Relaxed structures from a DFT study of atomic O adsorbed on bare InP(110)

They can include metastable forms and reference structures, such as a clean host or a free molecule. Learned potentials proposed many of the starting structures, and made any amorphous part.

A slab (In30OP30), relaxed in r2SCAN+rVV10 with the first 24 atoms held:
61
Lattice="12.4857 0 0 0 11.7716 0 0 0 26" pbc="T T F"
P 2.082 1.655 5
P 6.243 1.657 5.001
P 10.404 1.655 5
P 2.081 7.543 5.002
P 6.243 7.545 5.001
P 10.405 7.543 5.002
In 0 0.414 5.651
In 4.163 0.413 5.651
In 8.323 0.413 5.651
In 0 6.3 5.651
In 4.162 6.301 5.651
In 8.323 6.301 5.651
In 2.083 2.927 7.23
In 6.243 2.928 7.231
In 10.403 2.927 7.23
In 2.08 8.813 7.234
In 6.243 8.815 7.232
In 10.406 8.813 7.234
P 0 4.403 7.308
P 4.162 4.407 7.311
P 8.323 4.407 7.311
P 0 10.293 7.313
P 4.161 10.292 7.313
P 8.325 10.292 7.313
In 4.169 0.039 9.361
In 8.311 0.004 9.402
In 12.47 0.013 9.384
P 2.072 1.506 9.387
P 6.243 1.519 9.404
P 10.396 1.513 9.389
In 4.192 5.876 9.408
In 8.305 5.882 9.408
In 12.476 5.907 9.371
P 2.092 7.363 9.359
P 6.248 7.416 9.411
P 10.392 7.391 9.391
P 4.172 10.244 11.387
In 2.088 2.963 11.509
In 10.427 2.972 11.522
P 0.018 4.445 11.452
P 4.21 4.37 11.478
P 8.298 4.377 11.485
In 2.076 8.77 11.493
In 10.406 8.811 11.549
P 0.014 10.29 11.462
P 8.358 10.328 11.513
In 6.301 8.816 11.6
In 6.261 2.796 11.679
In 12.453 0.443 13.076
In 8.447 0.503 13.14
In 0.013 6.322 13.131
In 4.183 6.284 13.114
In 8.343 6.279 13.132
In 3.69 0.118 13.159
P 1.99 1.744 13.785
P 10.497 1.764 13.779
P 6.26 7.519 13.802
P 10.413 7.544 13.784
P 2.11 7.558 13.752
P 6.399 1.652 14.057
O 5.365 0.457 14.298
